Relaxed structures from a DFT study of one N2 molecule in amorphous SiO2 of low density

They can include metastable forms, forms that only their symmetry keeps from distorting, and reference structures, such as a clean host or a free molecule. Many lattices were held, and may come from another functional. Learned potentials proposed many of the starting structures, and made any amorphous part.

A cell of the film with one added N2 (2 N, 72 O and 36 Si atoms), relaxed in r2SCAN+rVV10:
110
Lattice="12.0063 -0.0987 -0.417 -0.0958 12.1549 0.129 -0.4126 0.1279 12.502" pbc="T T T"
O 10.192 1.195 -0.23
O 7.92 2.515 -0.078
Si 7.579 4.073 -0.04
O 1.884 4.335 0.019
Si 10.809 10.112 0.097
O 11.819 11.385 0.11
O 8.911 4.937 0.349
O 1.622 6.996 0.289
O 11.694 8.771 0.27
O 7.887 12.045 0.282
O 0.763 1.854 0.49
Si 0.592 3.466 0.495
Si 1.275 8.52 0.706
O 7.235 9.526 0.697
Si 7.126 7.916 0.773
O 6.457 4.307 1.108
O 9.689 10.313 1.25
Si 8.12 10.764 1.257
O 8.509 7.333 1.408
Si 9.114 5.855 1.682
O 5.864 7.525 1.715
O 0.192 3.981 1.956
O 10.666 5.967 2.084
O 1.801 8.679 2.226
Si 6.73 4.462 2.693
O 8.222 5.131 2.847
O 7.692 11.122 2.788
Si -0.023 5.222 2.95
O 1.248 6.214 3.025
Si 5.295 7.024 3.152
O 3.711 7.215 3.243
O 5.596 5.433 3.3
Si 2.141 7.538 3.331
O 6.722 2.996 3.367
O 8.552 1.085 4.013
O 11.74 4.442 3.968
Si 8.33 11.607 4.206
O 6.032 7.857 4.349
O 9.693 10.733 4.397
Si 7.519 2.237 4.549
O 8.658 8.245 4.495
O 11.304 8.585 4.686
O 1.798 8.07 4.817
N 3.014 4.114 4.905
Si 9.862 9.234 5.01
Si 7.354 7.576 5.237
O 8.309 3.372 5.362
Si 11.397 4.998 5.434
O 7.39 5.959 5.385
O 6.438 1.519 5.518
O 9.865 5.452 5.517
O 7.443 11.323 5.558
N 3.295 4.776 5.754
Si 0.55 7.958 5.842
Si 8.432 4.861 5.941
O 0.286 6.396 6.159
Si 6.507 0.099 6.293
O 4.985 11.5 6.301
O 11.622 3.797 6.462
O 9.762 9.33 6.627
O 7.393 8.197 6.753
O 3.279 9.552 7.118
O 2.55 12.101 7.186
O 0.887 8.631 7.277
Si 3.801 11.064 7.289
O 8.224 4.743 7.546
Si 8.809 8.422 7.556
O 6.916 0.426 7.844
O 1.352 2.184 7.804
O 9.517 6.986 7.833
O 10.794 1.667 7.878
Si -0.068 2.916 8.089
Si 2.232 8.831 8.141
Si 1.843 0.708 8.242
Si 8.771 5.794 8.644
O 2.853 7.428 8.672
Si 11.12 0.363 8.805
O 4.412 11.116 8.787
O 0.414 12.011 8.769
O 9.798 11.477 8.919
O 8.655 9.098 8.985
Si 6.946 0.34 9.475
O 2.891 0.878 9.482
O 0.015 3.762 9.453
O 7.632 6.508 9.518
O 1.97 9.732 9.49
O 9.77 4.998 9.596
O 5.075 6.545 9.786
Si 8.874 10.455 9.787
O 7.368 11.01 9.988
Si 4.028 12.072 10.038
Si 11.221 4.581 10.087
Si 3.608 7.106 10.074
O 5.513 0.695 10.18
O 11.446 0.85 10.309
O 8.012 1.29 10.27
Si 6.45 6.319 10.585
O 0.153 5.973 10.766
O 2.8 6.011 10.934
O 3.682 8.464 10.972
Si 2.682 9.741 10.975
O 6.548 4.779 11.093
O 9.6 10.172 11.19
O 3.521 11.105 11.229
O 11.017 3.807 11.493
Si 1.434 5.904 11.764
O 6.538 7.381 11.806
Si 11.286 0.857 11.911
Si 8.214 1.308 11.899
O 1.598 9.632 12.157

A cell of the film with one added N2 (2 N, 72 O and 36 Si atoms), relaxed in r2SCAN+rVV10:
110
Lattice="12.0063 -0.0987 -0.417 -0.0958 12.1549 0.129 -0.4126 0.1279 12.502" pbc="T T T"
O 10.183 1.243 -0.264
O 7.899 2.552 -0.131
Si 7.564 4.112 -0.092
Si 10.802 10.156 0.044
O 11.812 11.432 0.059
O 1.62 7.047 0.238
O 11.689 8.816 0.217
O 7.879 12.085 0.233
O 8.898 4.971 0.297
O 0.756 1.9 0.441
Si 0.583 3.511 0.448
N 4.736 1.269 0.595
O 7.227 9.568 0.642
Si 7.119 7.957 0.716
Si 1.27 8.57 0.656
O 6.444 4.347 1.057
O 9.682 10.353 1.197
Si 8.113 10.802 1.207
O 8.507 7.375 1.342
N 5.109 0.839 1.55
Si 9.105 5.897 1.625
O 5.862 7.565 1.665
O 0.196 4.023 1.914
O 10.657 6.003 2.028
O 1.793 8.729 2.177
Si 6.72 4.508 2.642
O 7.688 11.155 2.739
O 8.21 5.184 2.792
Si -0.028 5.269 2.902
O 1.24 6.264 2.973
Si 5.287 7.067 3.101
O 5.584 5.475 3.249
O 3.704 7.266 3.189
O 6.72 3.043 3.315
Si 2.134 7.586 3.281
O 11.74 4.492 3.922
O 8.545 1.125 3.956
Si 8.32 11.648 4.156
O 6.025 7.898 4.299
O 8.65 8.287 4.441
O 9.683 10.775 4.353
Si 7.519 2.282 4.495
O 11.296 8.627 4.63
O 1.792 8.119 4.767
Si 9.854 9.275 4.959
Si 7.348 7.616 5.186
O 8.318 3.417 5.3
O 7.384 6 5.335
Si 11.393 5.049 5.387
O 6.44 1.571 5.471
O 9.861 5.506 5.461
O 7.433 11.369 5.508
Si 0.543 8.007 5.791
Si 8.433 4.904 5.885
O 0.283 6.445 6.115
Si 6.502 0.151 6.244
O 4.976 11.56 6.255
O 11.605 3.847 6.418
O 9.759 9.364 6.577
O 7.388 8.237 6.703
O 3.263 9.62 7.065
O 2.544 12.172 7.146
O 0.877 8.688 7.223
Si 3.791 11.129 7.244
O 8.225 4.777 7.49
Si 8.803 8.459 7.507
O 6.914 0.474 7.795
O 10.782 1.714 7.829
O 1.341 2.247 7.778
O 9.507 7.022 7.789
Si -0.087 2.97 8.048
Si 2.221 8.891 8.087
Si 1.838 0.771 8.208
Si 8.752 5.832 8.594
O 2.848 7.487 8.609
O 4.402 11.173 8.741
O 0.412 12.068 8.731
Si 11.11 0.412 8.757
O 8.651 9.138 8.935
O 9.793 11.52 8.864
Si 6.945 0.384 9.425
O 2.887 0.935 9.449
O -0.017 3.819 9.412
O 1.961 9.784 9.441
O 7.602 6.549 9.451
O 9.733 5.042 9.57
O 5.052 6.581 9.736
Si 8.87 10.497 9.733
O 7.363 11.051 9.933
Si 3.589 7.153 10.016
Si 4.025 12.126 9.998
O 5.516 0.742 10.134
Si 11.19 4.63 10.052
O 8.016 1.327 10.222
O 11.423 0.902 10.263
Si 6.431 6.359 10.53
O 0.116 6.026 10.732
O 2.765 6.059 10.861
O 3.668 8.507 10.92
Si 2.675 9.789 10.925
O 6.535 4.821 11.041
O 9.595 10.219 11.137
O 3.521 11.149 11.183
O 10.998 3.851 11.457
Si 1.412 5.954 11.71
O 6.524 7.423 11.75
Si 11.275 0.905 11.865
Si 8.207 1.349 11.852
O 1.593 9.684 12.11
O 1.457 4.512 12.465

A cell of the film with one added N2 (2 N, 72 O and 36 Si atoms), relaxed in r2SCAN+rVV10:
110
Lattice="12.0063 -0.0987 -0.417 -0.0958 12.1549 0.129 -0.4126 0.1279 12.502" pbc="T T T"
O 10.189 1.239 -0.258
O 7.903 2.545 -0.131
Si 7.57 4.104 -0.086
N 4.329 1.598 0.143
Si 10.809 10.148 0.057
O 11.815 11.426 0.078
O 1.629 7.039 0.248
O 11.698 8.809 0.23
O 7.885 12.078 0.237
O 8.905 4.963 0.305
O 0.764 1.893 0.452
Si 0.592 3.505 0.457
Si 7.124 7.948 0.725
Si 1.279 8.562 0.666
O 7.23 9.559 0.652
O 6.45 4.336 1.064
N 4.548 1.484 1.227
O 9.685 10.342 1.206
Si 8.116 10.796 1.212
O 8.511 7.366 1.352
Si 9.11 5.887 1.634
O 5.867 7.554 1.672
O 0.2 4.018 1.92
O 10.662 5.995 2.04
O 1.805 8.721 2.187
Si 6.725 4.495 2.649
O 7.688 11.155 2.743
O 8.215 5.172 2.8
Si -0.022 5.261 2.911
O 1.244 6.257 2.981
Si 5.294 7.056 3.109
O 3.711 7.253 3.199
O 6.728 3.03 3.321
O 5.59 5.464 3.256
Si 2.142 7.577 3.29
O 11.749 4.482 3.93
O 8.554 1.117 3.966
Si 8.328 11.64 4.161
O 6.032 7.888 4.306
O 8.657 8.277 4.447
O 9.69 10.764 4.35
Si 7.523 2.271 4.503
O 11.303 8.618 4.636
O 1.8 8.109 4.777
Si 9.861 9.266 4.962
Si 7.355 7.608 5.193
O 8.318 3.407 5.312
O 7.39 5.992 5.344
Si 11.399 5.039 5.395
O 6.445 1.556 5.476
O 9.865 5.494 5.465
O 7.442 11.356 5.513
Si 0.55 7.998 5.799
Si 8.437 4.895 5.894
O 0.286 6.437 6.123
Si 6.51 0.136 6.249
O 4.986 11.541 6.261
O 11.61 3.841 6.429
O 9.765 9.359 6.579
O 7.396 8.23 6.71
O 3.272 9.603 7.078
O 2.553 12.156 7.146
O 0.882 8.678 7.232
Si 3.8 11.114 7.251
O 8.233 4.771 7.499
Si 8.814 8.453 7.511
O 6.925 0.46 7.799
O 10.794 1.707 7.844
O 1.35 2.235 7.769
O 9.518 7.016 7.79
Si -0.073 2.96 8.054
Si 2.226 8.878 8.098
Si 1.85 0.761 8.206
Si 8.768 5.825 8.6
O 2.849 7.473 8.624
O 4.409 11.164 8.749
O 0.424 12.06 8.737
Si 11.124 0.402 8.768
O 8.667 9.128 8.942
O 9.808 11.509 8.872
Si 6.957 0.371 9.43
O 2.899 0.932 9.444
O 0.009 3.806 9.419
O 1.964 9.774 9.45
O 7.622 6.54 9.465
O 9.76 5.035 9.565
O 5.067 6.581 9.739
Si 8.884 10.488 9.741
O 7.377 11.039 9.939
Si 3.602 7.147 10.027
Si 4.033 12.122 10.003
O 5.528 0.73 10.138
Si 11.213 4.622 10.054
O 8.027 1.317 10.225
O 11.437 0.886 10.276
Si 6.443 6.354 10.537
O 0.142 6.016 10.734
O 2.79 6.05 10.883
O 3.678 8.504 10.927
Si 2.681 9.784 10.932
O 6.539 4.816 11.049
O 9.608 10.211 11.146
O 3.522 11.146 11.187
O 11.013 3.845 11.459
Si 1.431 5.945 11.723
O 6.532 7.416 11.758
Si 11.282 0.896 11.877
Si 8.213 1.341 11.856
O 1.601 9.676 12.118
O 1.471 4.503 12.479

A cell of the film with one added N2 (2 N, 72 O and 36 Si atoms), relaxed in r2SCAN+rVV10:
110
Lattice="12.4494 0.5335 -0.5064 0.535 12.3085 0.1234 -0.499 0.114 12.1183" pbc="T T T"
O 7.392 6.504 -0.126
O 11.627 1.934 -0.03
Si 11.585 10.518 0.04
Si 7.788 3.299 0.051
Si 4.278 9.17 0.077
Si 10.781 3.23 0.424
O 9.213 2.825 0.677
O 11.169 6.378 0.654
Si 6.343 5.657 0.792
O 2.924 9.69 0.788
O 10.362 10.093 1.004
O 6.963 4.196 1.121
O 1.232 7.672 1.224
Si 2.054 6.274 1.268
O 5.177 8.558 1.277
O 0.442 10.139 1.496
O 11.477 3.985 1.694
Si 1.697 9.158 1.687
Si 11.987 5.535 1.797
O 1.132 5.143 1.964
O 3.429 6.595 2.073
O 6.024 6.337 2.228
Si 4.817 7.402 2.366
Si 10.294 9.877 2.604
O 8.746 9.594 3.027
O 11.268 8.668 3.053
O 2.143 9.082 3.228
O 11.702 6.116 3.274
O 10.792 11.212 3.405
O 4.628 8.12 3.791
Si 11.685 7.511 4.101
O 3.971 10.662 4.092
O 6.646 10.911 4.051
Si 3.419 9.135 4.21
Si 7.966 10.03 4.377
O 9.521 0.935 4.81
Si 5.267 11.237 4.851
Si 10.392 11.664 4.908
O 4.688 0.523 5.036
O 0.692 7.243 5.255
O 10.582 7.483 5.286
O 7.504 8.762 5.251
O 9.021 10.874 5.298
O 7.022 1.645 5.55
O 2.924 8.654 5.654
Si 8.61 1.765 5.846
O 9.019 3.328 5.75
O 11.569 11.317 5.953
Si 5.603 1.222 6.191
O 5.221 10.449 6.275
Si 1.704 7.873 6.358
N 0.192 2.255 6.842
O 4.835 2.497 6.812
O 7.541 5.276 6.807
Si 10.202 7.051 6.797
Si 7.445 8.477 6.841
Si 8.878 4.404 6.947
O 10.105 5.437 6.891
O 6.205 7.458 7.104
N 11.904 2.841 7.166
O 2.317 6.66 7.245
O 0.933 9.005 7.213
Si 12.486 10.8 7.164
O 8.851 7.795 7.266
O 8.915 1.218 7.354
O 6.409 12.409 7.473
Si 5.976 10.85 7.65
O 5.184 5.001 7.677
Si 6.434 5.991 7.739
O 7.229 9.822 7.739
O 11.366 7.451 7.82
O 2.918 4.028 7.907
Si 4.482 3.578 7.964
O 0.968 11.478 8.268
O 8.773 3.612 8.357
Si 2.39 5.497 8.378
O 11.597 10.281 8.432
Si 8.673 2.035 8.742
O 0.89 5.283 8.934
O 4.989 10.717 8.911
O 7.21 1.637 9.297
O 6.836 6.267 9.28
O 4.933 2.951 9.398
Si -0.105 6.41 9.498
O 3.339 5.98 9.602
Si 12.382 9.699 9.741
O 9.815 1.739 9.813
Si 1.384 11.666 9.843
O 0.667 7.759 9.955
O 2.943 12.074 9.969
Si 5.84 1.815 10.146
Si 4.468 11.546 10.202
O 4.944 0.478 10.304
O 11.619 6.368 10.281
O -0.116 0.419 10.482
O 9.071 6.581 10.594
O 1.124 10.226 10.562
Si 7.58 5.976 10.664
Si 10.931 1.11 10.779
O 7.574 4.364 10.881
O 11.348 9.545 10.978
Si 3.348 6.426 11.142
Si 10.419 5.99 11.243
O 3.507 8.044 11.184
O 10.337 4.378 11.299
O 10.835 12.027 11.41
O 4.487 10.525 11.458
O 6.323 2.226 11.646
O 1.972 5.957 11.882
O 4.529 5.672 11.962

A cell of the film with one added N2 (2 N, 72 O and 36 Si atoms), relaxed in r2SCAN+rVV10:
110
Lattice="12.4494 0.5335 -0.5064 0.535 12.3085 0.1234 -0.499 0.114 12.1183" pbc="T T T"
N 2.751 2.335 -0.059
O 7.381 6.503 -0.133
O 11.626 1.932 -0.031
Si 11.582 10.516 0.039
Si 7.786 3.298 0.05
Si 4.274 9.169 0.074
Si 10.779 3.229 0.423
O 9.211 2.825 0.676
O 11.169 6.375 0.655
Si 6.335 5.655 0.788
O 2.915 9.679 0.782
O 10.359 10.085 1.001
O 6.959 4.196 1.118
O 1.218 7.67 1.237
Si 2.049 6.278 1.269
O 5.173 8.56 1.276
O 0.438 10.142 1.496
O 11.477 3.982 1.692
Si 1.691 9.158 1.689
Si 11.99 5.531 1.795
O 1.134 5.134 1.955
O 3.424 6.598 2.072
O 6.019 6.337 2.224
Si 4.813 7.404 2.365
Si 10.289 9.87 2.601
O 8.74 9.589 3.022
O 11.26 8.66 3.053
O 2.14 9.087 3.229
O 11.712 6.113 3.273
O 10.787 11.205 3.4
O 4.625 8.12 3.79
O 6.644 10.91 4.05
Si 11.685 7.507 4.101
O 3.97 10.663 4.091
Si 3.417 9.137 4.21
Si 7.962 10.025 4.374
O 9.515 0.925 4.807
Si 5.266 11.237 4.851
Si 10.389 11.655 4.905
O 4.69 0.523 5.037
O 7.497 8.757 5.246
O 0.689 7.249 5.255
O 10.582 7.469 5.286
O 9.019 10.864 5.296
O 7.023 1.646 5.553
O 2.922 8.656 5.654
Si 8.613 1.758 5.846
O 9.028 3.32 5.752
O 11.567 11.305 5.946
Si 5.604 1.219 6.193
O 5.219 10.448 6.274
Si 1.704 7.873 6.36
O 4.833 2.491 6.815
O 7.54 5.267 6.801
Si 10.2 7.044 6.798
Si 7.441 8.47 6.836
Si 8.879 4.398 6.945
O 10.106 5.431 6.901
O 6.202 7.45 7.097
O 2.318 6.658 7.242
O 0.936 9.004 7.22
Si 12.484 10.8 7.162
O 8.845 7.787 7.26
O 8.916 1.211 7.355
O 6.412 12.404 7.472
Si 5.975 10.846 7.649
O 5.186 4.995 7.677
Si 6.435 5.984 7.734
O 7.224 9.814 7.736
O 11.357 7.454 7.824
O 2.917 4.027 7.899
Si 4.478 3.575 7.963
O 0.96 11.483 8.263
O 8.774 3.604 8.355
Si 2.385 5.492 8.374
O 11.593 10.282 8.431
Si 8.669 2.027 8.742
O 0.884 5.287 8.927
O 4.99 10.717 8.912
O 7.208 1.629 9.3
O 6.841 6.264 9.274
O 4.934 2.951 9.397
Si -0.108 6.411 9.497
O 3.334 5.977 9.599
Si 12.381 9.7 9.738
O 9.817 1.736 9.809
Si 1.38 11.668 9.836
O 0.665 7.76 9.954
O 2.94 12.076 9.963
Si 5.837 1.814 10.146
Si 4.464 11.546 10.201
O 4.937 0.48 10.306
O 11.618 6.366 10.28
O -0.116 0.42 10.483
O 9.069 6.58 10.598
O 1.123 10.228 10.556
Si 7.578 5.974 10.662
Si 10.929 1.106 10.78
O 7.573 4.363 10.879
O 11.349 9.546 10.976
N 2.137 2.954 11.075
Si 3.344 6.428 11.137
Si 10.419 5.989 11.243
O 3.516 8.044 11.176
O 10.337 4.377 11.298
O 10.829 12.025 11.411
O 4.48 10.529 11.459
O 6.319 2.225 11.646
O 1.966 5.974 11.879
O 4.518 5.665 11.961

A cell of the film with one added N2 (2 N, 72 O and 36 Si atoms), relaxed in r2SCAN+rVV10:
110
Lattice="12.4494 0.5335 -0.5064 0.535 12.3085 0.1234 -0.499 0.114 12.1183" pbc="T T T"
O 7.407 6.514 -0.142
O 11.631 1.931 -0.042
Si 7.798 3.308 0.036
Si 11.592 10.518 0.021
Si 4.283 9.182 0.058
Si 10.791 3.234 0.409
O 11.185 6.378 0.638
O 9.223 2.836 0.665
Si 6.355 5.669 0.775
O 2.928 9.698 0.769
O 10.368 10.086 0.981
O 6.972 4.207 1.105
O 1.242 7.677 1.213
Si 2.067 6.282 1.252
O 5.184 8.572 1.258
O 0.447 10.145 1.481
O 11.495 3.986 1.677
Si 1.704 9.166 1.671
Si 12.005 5.537 1.781
O 1.148 5.146 1.947
O 3.442 6.604 2.057
O 6.038 6.353 2.21
Si 4.828 7.415 2.348
Si 10.299 9.874 2.582
O 11.274 8.668 3.035
O 8.751 9.591 3.003
N 1.091 0.452 3.077
O 2.15 9.098 3.213
O 11.721 6.119 3.258
O 10.795 11.212 3.377
O 4.638 8.134 3.773
N 0.437 0.182 3.935
O 6.65 10.911 4.025
Si 11.698 7.514 4.084
O 3.977 10.674 4.08
Si 3.428 9.146 4.194
Si 7.973 10.034 4.354
O 9.537 0.937 4.79
Si 5.279 11.245 4.834
Si 10.404 11.666 4.883
O 4.705 0.531 5.018
O 0.704 7.254 5.237
O 7.516 8.767 5.232
O 10.596 7.48 5.269
O 9.025 10.885 5.268
O 7.041 1.651 5.532
O 2.934 8.663 5.637
O 9.04 3.33 5.736
Si 8.629 1.767 5.828
O 11.569 11.299 5.931
Si 5.621 1.229 6.173
Si 1.715 7.881 6.343
O 5.236 10.457 6.258
O 4.853 2.503 6.795
O 7.558 5.279 6.792
Si 10.218 7.053 6.782
Si 7.461 8.482 6.822
Si 8.895 4.407 6.931
O 10.123 5.439 6.882
O 6.222 7.463 7.085
Si 12.492 10.804 7.144
O 2.33 6.666 7.226
O 8.867 7.799 7.247
O 0.947 9.011 7.202
O 8.929 1.221 7.338
O 6.426 12.416 7.454
Si 5.992 10.856 7.632
O 5.202 5.008 7.66
Si 6.451 5.997 7.722
O 7.244 9.828 7.72
O 11.382 7.456 7.804
Si 4.497 3.586 7.946
O 2.935 4.037 7.886
O 0.966 11.489 8.246
O 8.793 3.613 8.341
Si 2.405 5.504 8.359
O 11.606 10.282 8.415
Si 8.683 2.036 8.726
O 0.907 5.289 8.92
O 5.007 10.726 8.894
O 7.22 1.642 9.282
O 6.853 6.274 9.264
O 4.946 2.961 9.381
Si -0.089 6.414 9.482
O 3.354 5.989 9.584
Si 12.396 9.704 9.721
O 9.826 1.741 9.796
Si 1.39 11.675 9.818
O 0.683 7.764 9.94
O 2.952 12.08 9.938
Si 5.849 1.824 10.13
Si 4.476 11.556 10.18
O 4.95 0.489 10.287
O 11.634 6.37 10.264
O -0.107 0.423 10.468
O 1.137 10.233 10.538
Si 7.595 5.983 10.648
O 9.087 6.585 10.579
Si 10.939 1.109 10.765
O 7.587 4.372 10.865
O 11.364 9.547 10.96
Si 3.36 6.437 11.123
Si 10.435 5.992 11.227
O 3.516 8.055 11.165
O 10.351 4.38 11.283
O 4.49 10.538 11.439
O 10.84 12.026 11.393
O 6.333 2.234 11.63
O 4.542 5.686 11.945
O 1.986 5.967 11.865

A cell of the film with one added N2 (2 N, 72 O and 36 Si atoms), relaxed in r2SCAN+rVV10:
110
Lattice="12.4494 0.5335 -0.5064 0.535 12.3085 0.1234 -0.499 0.114 12.1183" pbc="T T T"
O 7.382 6.506 -0.121
O 11.618 1.933 -0.025
Si 11.575 10.516 0.043
Si 7.779 3.3 0.058
Si 4.267 9.168 0.076
Si 10.771 3.229 0.429
O 9.204 2.824 0.682
O 11.164 6.376 0.659
Si 6.335 5.659 0.798
O 2.909 9.679 0.788
N 2.886 0.612 0.89
O 10.352 10.087 1.005
O 6.956 4.199 1.129
O 1.217 7.667 1.234
Si 2.046 6.273 1.272
O 5.167 8.561 1.277
O 0.433 10.139 1.499
N 2.172 0.532 1.739
O 11.47 3.984 1.698
Si 1.684 9.154 1.691
Si 11.982 5.533 1.801
O 1.127 5.137 1.967
O 3.421 6.598 2.076
O 6.016 6.342 2.233
Si 4.808 7.406 2.369
Si 10.282 9.873 2.605
O 8.734 9.588 3.026
O 11.256 8.666 3.059
O 2.132 9.084 3.232
O 11.7 6.116 3.278
O 10.776 11.21 3.403
O 4.619 8.126 3.793
O 6.63 10.904 4.047
Si 11.677 7.51 4.106
O 3.958 10.666 4.098
Si 3.408 9.137 4.214
Si 7.952 10.026 4.375
O 9.512 0.931 4.814
Si 5.257 11.237 4.855
Si 10.378 11.659 4.908
O 4.685 0.524 5.037
O 0.683 7.248 5.261
O 10.574 7.475 5.29
O 7.495 8.758 5.252
O 9.003 10.876 5.294
O 7.018 1.649 5.553
O 2.915 8.655 5.657
O 9.02 3.325 5.759
Si 8.606 1.763 5.851
O 11.551 11.299 5.951
Si 5.598 1.223 6.193
O 5.213 10.452 6.28
Si 1.696 7.875 6.365
O 4.829 2.496 6.815
O 7.536 5.272 6.813
Si 10.197 7.048 6.803
Si 7.439 8.475 6.843
O 10.101 5.434 6.905
Si 8.874 4.402 6.953
O 6.2 7.456 7.107
O 0.929 9.009 7.222
Si 12.472 10.799 7.166
O 2.31 6.661 7.251
O 8.845 7.793 7.268
O 8.905 1.216 7.36
O 6.405 12.41 7.474
O 5.179 5 7.679
Si 6.428 5.989 7.743
O 7.223 9.822 7.738
Si 5.971 10.851 7.654
O 11.36 7.452 7.825
O 2.912 4.029 7.905
Si 4.474 3.578 7.966
O 0.942 11.486 8.267
O 8.772 3.608 8.363
Si 2.383 5.496 8.381
O 11.585 10.277 8.435
Si 8.662 2.031 8.748
O 0.885 5.284 8.941
O 4.989 10.719 8.918
O 7.201 1.636 9.307
O 6.829 6.266 9.285
O 4.925 2.953 9.401
Si -0.111 6.41 9.503
O 3.334 5.976 9.606
Si 12.375 9.7 9.742
O 9.811 1.736 9.813
Si 1.372 11.67 9.838
O 0.661 7.759 9.961
O 2.933 12.072 9.952
Si 5.827 1.817 10.154
Si 4.456 11.55 10.204
O 4.932 0.481 10.309
O 11.611 6.366 10.284
O -0.12 0.42 10.492
O 9.063 6.581 10.601
O 1.116 10.229 10.558
Si 7.572 5.976 10.67
Si 10.923 1.107 10.785
O 7.565 4.365 10.887
O 11.343 9.545 10.981
Si 3.341 6.424 11.145
Si 10.412 5.989 11.248
O 3.501 8.041 11.184
O 10.328 4.378 11.304
O 10.824 12.026 11.416
O 4.469 10.527 11.459
O 6.311 2.229 11.653
O 1.965 5.958 11.885
O 4.52 5.671 11.968

A cell of the film with one added N2 (2 N, 72 O and 36 Si atoms), relaxed in r2SCAN+rVV10:
110
Lattice="12.4494 0.5335 -0.5064 0.535 12.3085 0.1234 -0.499 0.114 12.1183" pbc="T T T"
O 5.048 5.572 -0.127
O 7.412 6.515 -0.088
O 11.633 1.931 -0.005
Si 7.798 3.308 0.08
Si 4.295 9.178 0.106
Si 11.594 10.519 0.065
Si 10.791 3.231 0.448
O 9.223 2.83 0.704
O 11.194 6.379 0.67
Si 6.36 5.668 0.826
O 2.942 9.701 0.818
O 10.375 10.098 1.034
O 6.977 4.205 1.154
O 1.251 7.679 1.247
Si 2.072 6.281 1.295
O 5.194 8.564 1.305
O 0.456 10.146 1.515
O 11.494 3.987 1.713
Si 1.712 9.166 1.71
Si 12.006 5.537 1.818
O 1.151 5.148 1.992
O 3.445 6.602 2.103
O 6.04 6.346 2.263
Si 4.831 7.411 2.397
Si 10.309 9.882 2.635
O 11.282 8.672 3.08
O 8.76 9.602 3.055
O 11.715 6.119 3.293
O 2.151 9.091 3.253
O 10.809 11.215 3.436
O 4.638 8.132 3.82
Si 11.699 7.511 4.124
O 3.977 10.673 4.124
O 6.651 10.915 4.071
Si 3.427 9.145 4.236
Si 7.976 10.043 4.402
O 9.549 0.947 4.837
Si 5.277 11.245 4.878
Si 10.405 11.673 4.937
O 4.697 0.531 5.061
O 0.707 7.239 5.278
O 10.595 7.48 5.308
O 7.523 8.774 5.28
O 9.025 10.897 5.319
O 7.04 1.635 5.555
O 2.93 8.665 5.68
O 9.014 3.34 5.772
Si 8.624 1.772 5.865
O 11.573 11.313 5.988
Si 5.621 1.231 6.208
O 5.239 10.459 6.303
Si 1.715 7.875 6.383
O 4.868 2.517 6.825
O 7.563 5.298 6.84
Si 10.22 7.055 6.821
O 10.12 5.442 6.924
Si 7.469 8.493 6.871
Si 8.891 4.41 6.975
O 6.227 7.477 7.138
O 0.936 8.999 7.239
Si 12.491 10.793 7.195
N 11.819 2.888 7.305
O 2.337 6.668 7.27
O 8.875 7.811 7.294
O 8.918 1.224 7.375
O 6.42 12.425 7.499
O 5.209 5.017 7.706
Si 5.995 10.863 7.676
N 0.466 2.173 7.823
Si 6.455 6.01 7.772
O 11.393 7.451 7.835
O 7.253 9.841 7.764
O 2.948 4.043 7.924
Si 4.51 3.59 7.983
O 0.978 11.464 8.301
O 8.775 3.615 8.383
Si 2.416 5.506 8.402
O 11.604 10.273 8.466
Si 8.685 2.037 8.766
O 5.013 10.725 8.94
O 0.916 5.284 8.957
O 7.232 1.63 9.339
O 6.848 6.285 9.316
O 4.958 2.956 9.414
Si -0.086 6.406 9.518
O 3.36 5.991 9.63
O 9.843 1.742 9.822
Si 12.392 9.693 9.773
Si 1.398 11.657 9.874
O 0.68 7.754 9.988
O 2.957 12.065 9.998
Si 5.855 1.821 10.174
Si 4.486 11.55 10.23
O 4.953 0.488 10.334
O 11.63 6.353 10.29
O -0.099 0.411 10.517
O 9.087 6.587 10.622
O 1.135 10.219 10.596
Si 7.594 5.987 10.697
Si 10.942 1.106 10.804
O 7.584 4.375 10.911
O 11.357 9.54 11.009
Si 3.366 6.435 11.17
O 3.52 8.053 11.213
O 10.346 4.376 11.321
Si 10.435 5.988 11.262
O 10.838 12.024 11.43
O 4.509 10.53 11.487
O 6.328 2.238 11.675
O 1.992 5.961 11.909
